Relaxed crystal structures

RbNiBr3 (P63/mmc), relaxed in r2SCAN+rVV10:
{"group": "P6_3/mmc", "cell": {"a": 7.267, "c": 6.156}, "sites": [["Rb", "2c", "1/3", "2/3", 0.25], ["Ni", "2a", 0, 0, 0], ["Br", "6h", 0.839, 0.678, 0.25]]}

CsNiI3 (P63/mmc), relaxed in r2SCAN+rVV10:
{"group": "P6_3/mmc", "cell": {"a": 7.962, "c": 6.663}, "sites": [["Cs", "2c", "1/3", "2/3", 0.25], ["Ni", "2a", 0, 0, 0], ["I", "6h", 0.8405, 0.681, 0.25]]}

RbNiI3 (P63/mmc), relaxed in r2SCAN+rVV10:
{"group": "P6_3/mmc", "cell": {"a": 7.841, "c": 6.63}, "sites": [["Rb", "2c", "1/3", "2/3", 0.25], ["Ni", "2a", 0, 0, 0], ["I", "6h", 0.8382, 0.6764, 0.25]]}

KNiCl3 (P63/mmc), relaxed in r2SCAN+rVV10:
{"group": "P6_3/mmc", "cell": {"a": 6.764, "c": 5.813}, "sites": [["K", "2c", "1/3", "2/3", 0.25], ["Ni", "2a", 0, 0, 0], ["Cl", "6h", 0.8381, 0.6762, 0.25]]}

KNiTe3 (P63/mmc), relaxed in r2SCAN+rVV10:
{"group": "P6_3/mmc", "cell": {"a": 8.177, "c": 5.218}, "sites": [["K", "2c", "1/3", "2/3", 0.25], ["Ni", "2a", 0, 0, 0], ["Te", "6h", 0.8442, 0.6884, 0.25]]}

CsNiTe3 (P63/mmc), relaxed in r2SCAN+rVV10:
{"group": "P6_3/mmc", "cell": {"a": 8.546, "c": 5.376}, "sites": [["Cs", "2c", "1/3", "2/3", 0.25], ["Ni", "2a", 0, 0, 0], ["Te", "6h", 0.8528, 0.7056, 0.25]]}

CsNiSb3 (P63/mmc), relaxed in r2SCAN+rVV10:
{"group": "P6_3/mmc", "cell": {"a": 8.499, "c": 5.146}, "sites": [["Cs", "2c", "1/3", "2/3", 0.25], ["Ni", "2a", 0, 0, 0], ["Sb", "6h", 0.8517, 0.7034, 0.25]]}

KNiBr3 (Pnma), relaxed in r2SCAN+rVV10:
{"group": "Pnma", "cell": {"a": 9.032, "b": 3.848, "c": 14.806}, "sites": [["K", "4c", 0.4362, 0.25, 0.8269], ["Ni", "4c", 0.1565, 0.25, 0.0528], ["Br", "4c", 0.2748, 0.25, 0.2045], ["Br", "4c", 0.1772, 0.25, 0.4973], ["Br", "4c", 0.0218, 0.25, 0.9013]]}

KNiBr3 (Pnma), relaxed in r2SCAN+rVV10:
{"group": "Pnma", "cell": {"a": 7.121, "b": 10.159, "c": 7.046}, "sites": [["K", "4c", 0.0518, 0.25, 0.9842], ["Ni", "4b", 0, 0, 0.5], ["Br", "4c", 0.5045, 0.25, 0.0578], ["Br", "8d", 0.2923, 0.0278, 0.7078]]}
